Relaxed surfaces of LaPb5In (Cm)

Miller indices refer to the conventional cell with roughly a = 11.0 Å, b = 4.9 Å, c = 7.8 Å, beta = 98.1°. A slab's termination, or an adsorbate's site, needn't be the most stable one. Unless it was free, the lattice is the bulk crystal's, which may come from another functional.

A (31-1) slab (4 In, 4 La and 20 Pb atoms), relaxed in r2SCAN with the first 14 atoms held:
28
Lattice="9.0785 0 0 4.3313 7.9857 0 0 0 24.7608" pbc="T T F"
In 7.223 4.05 10.741
Pb 10.442 4.987 10.79
Pb 4.581 6.16 10.789
Pb 10.022 1.81 10.911
La 7.894 7.404 10.891
Pb 6.891 0.643 11.015
Pb 4.288 2.814 11.099
In 3.66 4.632 13.662
Pb 6.88 5.569 13.71
Pb 10.097 6.742 13.71
La 0.001 0 13.812
Pb 6.46 2.392 13.831
Pb 3.328 1.226 13.935
Pb 9.804 3.396 14.02
In 1.907 3.386 7.958
Pb 4.985 4.52 7.989
Pb 8.334 5.423 7.96
Pb 1.43 0.142 8.075
Pb 4.562 1.329 8.149
Pb 7.988 2.196 8.181
La 11.455 6.864 8.155
Pb 12.236 6.061 16.478
La 5.572 0.601 16.567
In 9.07 5.278 16.554
Pb 6.565 7.279 16.579
Pb 2.866 2.893 16.723
Pb 6.125 4.052 16.736
Pb 8.74 2.068 16.802
